Relaxed surfaces of Cs2SbCl5Br (I41/amd)

Miller indices refer to the conventional cell with roughly a = 10.5 Å, c = 21.4 Å. A slab's termination, or an adsorbate's site, needn't be the most stable one. Unless it was free, the lattice is the bulk crystal's, which may come from another functional.

A (112) slab (8 Br, 40 Cl, 16 Cs and 8 Sb atoms), relaxed in r2SCAN:
72
Lattice="12.9002 0 0 0 15.0407 0 0 0 25.7464" pbc="T T F"
Br 12.814 3.772 8.189
Br 6.364 15.029 8.189
Cl 9.627 1.8 8.36
Cl 3.177 1.96 8.36
Cs 6.436 3.806 8.406
Cl 3.166 5.611 8.384
Cl 9.594 5.735 8.391
Cl 6.459 7.528 8.387
Cl 9.585 9.343 8.409
Cl 3.135 9.458 8.409
Cl 0.008 11.273 8.387
Cl 3.144 13.066 8.391
Cl 9.616 13.19 8.384
Cs 12.886 14.995 8.406
Cs 12.851 7.563 8.484
Cs 6.401 11.238 8.484
Sb 2.094 3.77 9.747
Sb 8.544 15.03 9.747
Sb 8.537 7.527 9.8
Sb 2.087 11.274 9.8
Cl 7.481 1.788 11.215
Cl 1.031 1.972 11.215
Cl 1.017 5.545 11.238
Cl 7.467 13.255 11.238
Cl 7.502 5.739 11.267
Cl 10.582 7.529 11.296
Cl 7.495 9.301 11.284
Cl 1.045 9.5 11.284
Cl 4.132 11.272 11.296
Cl 1.052 13.062 11.267
Br 4.242 3.769 11.373
Cs 10.645 3.789 11.36
Cs 4.235 7.552 11.366
Cs 10.685 11.249 11.366
Cs 4.195 15.012 11.36
Br 10.692 15.032 11.373
Cs 8.413 0.031 14.381
Cs 1.963 3.729 14.381
Br 1.956 7.512 14.373
Cs 8.453 7.492 14.386
Cs 2.003 11.309 14.386
Br 8.406 11.289 14.373
Cl 2.066 0.009 14.45
Cl 5.153 1.781 14.462
Cl 11.603 1.979 14.462
Cl 8.516 3.752 14.45
Cl 11.596 5.541 14.479
Cl 5.181 5.735 14.508
Cl 5.167 9.309 14.531
Cl 11.617 9.492 14.531
Cl 11.631 13.066 14.508
Cl 5.146 13.26 14.479
Sb 4.111 0.007 15.946
Sb 10.561 3.753 15.946
Sb 4.104 7.51 16
Sb 10.554 11.291 16
Cs 12.697 0.043 17.262
Cl 3.063 1.823 17.337
Cl 9.513 1.938 17.337
Cs 6.247 3.717 17.262
Cs 12.662 7.475 17.341
Cs 6.212 11.326 17.341
Cl 6.19 0.007 17.359
Cl 12.64 3.753 17.359
Cl 9.505 5.545 17.356
Cl 3.032 5.67 17.362
Cl 3.021 9.321 17.387
Cl 9.471 9.48 17.387
Cl 9.482 13.131 17.362
Cl 3.054 13.256 17.356
Br 6.285 7.508 17.557
Br 12.735 11.293 17.557

A (102) slab (12 Br, 60 Cl, 24 Cs and 12 Sb atoms), relaxed in r2SCAN:
108
Lattice="10.6354 0 0 0 29.8644 0 0 0 27.5708" pbc="T T F"
Br 5.318 9.169 8.175
Br 5.318 16.643 8.168
Cl 5.318 1.789 8.387
Cl 5.318 5.372 8.392
Cl 5.318 12.883 8.41
Cl 5.318 20.369 8.404
Cl 5.318 24.199 8.378
Cl 5.318 27.791 8.397
Sb 5.318 11.022 10.023
Sb 5.318 18.493 10.014
Sb 5.318 25.985 10.049
Cl 2.854 3.578 10.098
Sb 5.318 3.586 10.052
Cl 7.782 3.578 10.098
Cl 2.833 11.016 10.077
Cl 7.802 11.016 10.077
Cl 2.835 18.495 10.072
Cl 7.801 18.495 10.072
Cl 2.857 25.987 10.097
Cl 7.779 25.987 10.097
Cs 2.696 7.302 10.302
Cs 7.94 7.302 10.302
Cs 2.679 14.752 10.28
Cs 7.956 14.752 10.28
Cs 2.735 22.263 10.262
Cs 7.9 22.263 10.262
Cs 2.756 29.743 10.294
Cs 7.88 29.743 10.294
Br 0 20.281 11.745
Br 0 27.756 11.711
Cl 5.318 1.862 11.848
Cl 5.318 5.296 11.848
Cl 0 5.437 11.844
Cl 5.318 9.234 11.785
Cl 5.318 16.704 11.783
Cl 5.318 24.251 11.842
Cl 0 1.655 11.892
Cl 0 9.101 11.864
Cl 0 12.893 11.87
Cl 0 16.534 11.888
Cl 0 24.02 11.909
Cl 5.318 27.695 11.858
Br 5.318 12.791 11.994
Br 5.318 20.269 11.993
Cs 2.508 3.584 13.779
Cs 8.128 3.584 13.779
Cl 2.647 7.248 13.778
Cl 7.989 7.248 13.778
Sb 0 7.26 13.776
Cs 2.458 10.981 13.785
Cs 8.178 10.981 13.785
Sb 0 14.702 13.795
Cl 2.647 14.714 13.792
Cl 7.989 14.714 13.792
Cs 2.508 18.378 13.792
Cs 8.128 18.378 13.792
Sb 0 22.17 13.794
Cl 2.643 22.187 13.791
Cl 7.992 22.187 13.791
Cs 2.546 25.914 13.785
Cs 8.089 25.914 13.785
Cl 2.643 29.641 13.78
Cl 7.992 29.641 13.78
Sb 0 29.657 13.777
Br 5.318 1.694 15.578
Br 5.318 9.172 15.577
Cl 0 5.428 15.683
Cl 0 9.07 15.701
Cl 0 12.861 15.707
Cl 0 16.526 15.727
Cl 5.318 16.666 15.723
Cl 5.318 20.101 15.723
Cl 0 20.308 15.679
Cl 5.318 24.132 15.713
Cl 5.318 27.577 15.729
Cl 0 27.807 15.662
Br 0 1.682 15.825
Cl 5.318 5.259 15.788
Cl 5.318 12.728 15.786
Br 0 24.071 15.86
Cs 2.679 7.21 17.291
Cs 7.956 7.21 17.291
Cs 2.696 14.66 17.269
Cs 7.94 14.66 17.269
Cs 2.756 22.085 17.277
Cs 7.88 22.085 17.277
Cs 2.735 29.564 17.308
Cs 7.9 29.564 17.308
Cl 2.835 3.467 17.499
Cl 7.801 3.467 17.499
Cl 2.833 10.946 17.494
Sb 5.318 10.94 17.548
Cl 7.802 10.946 17.494
Cl 2.854 18.385 17.473
Sb 5.318 18.377 17.519
Cl 7.782 18.385 17.473
Cl 2.857 25.84 17.474
Sb 5.318 25.843 17.521
Cl 7.779 25.84 17.474
Sb 5.318 3.47 17.557
Cl 5.318 1.593 19.167
Cl 5.318 9.079 19.16
Cl 5.318 16.59 19.179
Cl 5.318 20.174 19.183
Cl 5.318 24.036 19.174
Cl 5.318 27.628 19.193
Br 5.318 5.32 19.403
Br 5.318 12.794 19.396

A (111) slab (12 Br, 60 Cl, 24 Cs and 12 Sb atoms), relaxed in r2SCAN with the first 44 atoms held:
108
Lattice="15.0407 0 0 -7.5204 22.2709 0 0 0 28.7098" pbc="T T F"
Cs 11.404 2.508 12.469
Cs 0.124 13.644 12.469
Cl 0 2.442 12.576
Br 7.52 2.462 12.584
Br -3.76 13.607 12.587
Cl 3.76 13.627 12.594
Cs 3.637 2.425 12.702
Cs 7.397 13.56 12.702
Cl -1.75 21.671 13.345
Cl -5.686 21.613 13.414
Cl 1.75 21.689 13.351
Cl 5.686 21.69 13.441
Cl 5.686 10.447 13.499
Cl 9.355 10.524 13.527
Sb -3.76 16.068 13.47
Sb 3.76 16.068 13.47
Cl 1.75 10.448 13.589
Cl -1.75 10.465 13.596
Cs 11.157 7.441 14.238
Cs 7.397 18.577 14.238
Cl 3.76 18.51 14.346
Br 0 7.404 14.357
Cl 7.52 7.424 14.364
Br -3.76 18.53 14.353
Cs 3.884 7.358 14.471
Cs 0.124 18.493 14.471
Cl -2.01 15.469 15.114
Cl 9.53 15.486 15.121
Sb 0 9.866 15.24
Sb 7.52 9.866 15.24
Cl 1.925 15.41 15.183
Cl 5.595 15.487 15.211
Cl 5.595 4.244 15.269
Cl 1.925 4.321 15.296
Cl 9.53 4.245 15.359
Cl 13.031 4.263 15.365
Cs 0.124 1.238 16.008
Cs 3.884 12.374 16.008
Cl 3.76 1.222 16.133
Br 11.281 1.201 16.126
Br 0 12.327 16.123
Cl 7.52 12.307 16.116
Cs 7.397 1.155 16.241
Cs -3.884 12.29 16.241
Cl -1.903 6.741 8.27
Cl 1.95 6.742 8.299
Cl 5.58 6.768 8.321
Cl 9.414 6.779 8.294
Br 3.766 3.684 9.045
Cs 7.612 3.782 9.114
Cl 11.272 3.775 9.078
Cs -0.086 3.677 9.228
Sb 3.76 6.184 9.88
Sb 11.28 6.192 9.859
Cl 1.841 0.643 10.023
Cl 5.734 0.626 10.049
Cl 9.309 0.608 10.043
Cl 13.192 0.603 10.013
Cs -0.083 8.415 10.81
Cl 11.294 8.569 10.798
Br 3.75 8.653 10.834
Br -0.006 19.774 10.805
Cl 7.524 19.837 10.864
Cs -3.885 19.908 10.893
Cs 7.601 8.444 10.98
Cs 3.877 19.789 11.019
Cl 9.497 5.537 11.622
Cl 2.008 5.577 11.586
Cl 5.501 5.562 11.589
Cl 13.07 5.578 11.632
Sb 0.003 22.263 11.663
Sb 7.514 22.263 11.682
Cl -5.551 16.683 11.838
Cl -1.961 16.696 11.845
Cl 1.893 16.719 11.803
Cl 5.616 16.68 11.793
Cl -1.799 9.238 16.865
Cl 9.388 9.215 16.907
Cl 1.79 9.251 16.871
Cl 5.665 9.254 16.917
Sb 3.767 3.671 17.028
Sb 11.278 3.671 17.046
Cl -5.768 20.357 17.124
Cl -1.789 20.356 17.078
Cl 1.783 20.397 17.087
Cl 5.779 20.372 17.121
Cs 7.404 6.145 17.691
Cs 3.679 17.49 17.73
Cs 0.125 6.026 17.817
Cl 3.756 6.097 17.846
Br 11.286 6.16 17.905
Br 7.531 17.281 17.876
Cl -0.014 17.365 17.912
Cs -3.678 17.519 17.9
Cl 1.919 3.02 18.687
Cl 13.067 3.037 18.661
Cl 5.609 3.06 18.697
Cl 9.492 3.055 18.667
Sb 7.521 19.75 18.83
Sb 0.001 19.742 18.851
Cs -3.674 22.257 19.482
Cl 0.009 22.159 19.632
Cs 3.669 22.152 19.595
Br 7.515 22.25 19.664
Cl -5.71 19.192 20.411
Cl -1.857 19.193 20.44
Cl 1.866 19.155 20.416
Cl 5.701 19.166 20.389

A (110) slab (8 Br, 40 Cl, 16 Cs and 8 Sb atoms), relaxed in r2SCAN:
72
Lattice="12.9002 0 0 -4.132 12.2206 0 0 0 31.33" pbc="T T F"
Cl 9.755 4.6 8.267
Cl -0.987 7.621 8.267
Cl 7.495 1.431 8.365
Cl 1.273 10.79 8.365
Sb -2.066 6.11 9.93
Sb 6.45 0 10.036
Br 0.095 4.561 9.985
Br 8.674 7.659 9.985
Cl 4.468 1.441 10.088
Cl 4.3 10.78 10.088
Cs 6.593 4.542 10.156
Cs 2.175 7.678 10.156
Cs 10.712 1.587 10.259
Cs -1.944 10.634 10.259
Cl 7.453 1.398 11.812
Cl 9.807 4.693 11.775
Cl -1.039 7.528 11.775
Cl 1.316 10.823 11.812
Cl 1.078 1.478 11.856
Cl 3.331 4.637 11.866
Cl 5.437 7.583 11.866
Cl 7.69 10.742 11.856
Sb 0 0 13.74
Br 6.587 4.514 13.75
Sb 4.384 6.11 13.736
Br 2.181 7.707 13.75
Cs 4.225 1.528 13.837
Cl 10.793 1.509 13.753
Cl -2.025 10.712 13.753
Cs 4.543 10.692 13.837
Cs 0.042 4.532 13.86
Cs 8.727 7.688 13.86
Cl 3.323 4.66 15.543
Cl 5.446 7.56 15.543
Cl 1.045 1.469 15.556
Cl 7.723 10.752 15.556
Cl 7.512 1.45 15.787
Cl 9.789 4.641 15.774
Cl -1.021 7.579 15.774
Cl 1.257 10.771 15.787
Cs 10.793 1.578 17.47
Cs 6.609 4.582 17.492
Cs 2.159 7.639 17.492
Cs -2.024 10.643 17.47
Sb 6.45 0 17.594
Br 4.247 1.596 17.58
Cl 0.041 4.601 17.577
Sb -2.066 6.11 17.59
Cl 8.727 7.619 17.577
Br 4.521 10.624 17.58
Cl 7.503 1.473 19.464
Cl 9.756 4.632 19.474
Cl 3.382 4.713 19.518
Cl 5.387 7.508 19.518
Cl -0.988 7.589 19.474
Cl 1.265 10.748 19.464
Cl 1.027 1.418 19.555
Cl 7.741 10.803 19.555
Cs 0.122 4.523 21.071
Cs 8.646 7.697 21.071
Cs 4.241 1.568 21.174
Cl 6.366 4.67 21.242
Cl 2.402 7.551 21.242
Cs 4.527 10.652 21.174
Br 10.74 1.549 21.345
Sb 4.384 6.11 21.294
Br -1.971 10.672 21.345
Sb 0 0 21.4
Cl 3.339 4.679 22.964
Cl 5.429 7.541 22.964
Cl 1.079 1.51 23.063
Cl 7.689 10.71 23.063
